Relaxed crystal structures

LiSbSe2 (R-3m), relaxed in r2SCAN+rVV10:
{"group": "R-3m", "cell": {"a": 4.023, "c": 19.524}, "sites": [["Li", "3a", 0, 0, 0], ["Sb", "3b", 0, 0, 0.5], ["Se", "6c", 0, 0, 0.2534]]}

LaSbSe (Pnma), relaxed in r2SCAN+rVV10:
{"group": "Pnma", "cell": {"a": 18.502, "b": 4.258, "c": 4.256}, "sites": [["La", "4c", 0.1488, 0.25, 0.7429], ["Sb", "4c", 0.0004, 0.25, 0.237], ["Se", "4c", 0.3147, 0.25, 0.7444]]}

TlSbSe2 (Amm2), relaxed in r2SCAN+rVV10:
{"group": "Amm2", "cell": {"a": 4.227, "b": 4.204, "c": 12.7}, "sites": [["Sb", "2a", 0, 0, 0.37], ["Se", "2a", 0, 0, 0.1751], ["Se", "2b", 0.5, 0, 0.8896], ["Tl", "2b", 0.5, 0, 0.6168]]}

LiSbSe2 (Pnnm), relaxed in r2SCAN+rVV10:
{"group": "Pnnm", "cell": {"a": 6.778, "b": 6.916, "c": 3.936}, "sites": [["Sb", "2a", 0, 0, 0], ["Li", "2d", 0, 0.5, 0.5], ["Se", "4g", 0.2526, 0.3265, 0]]}

CuSbSe2 (P-3m1), relaxed in r2SCAN+rVV10:
{"group": "P-3m1", "cell": {"a": 3.938, "c": 6.379}, "sites": [["Cu", "1b", 0, 0, 0.5], ["Sb", "1a", 0, 0, 0], ["Se", "2d", "1/3", "2/3", 0.2848]]}
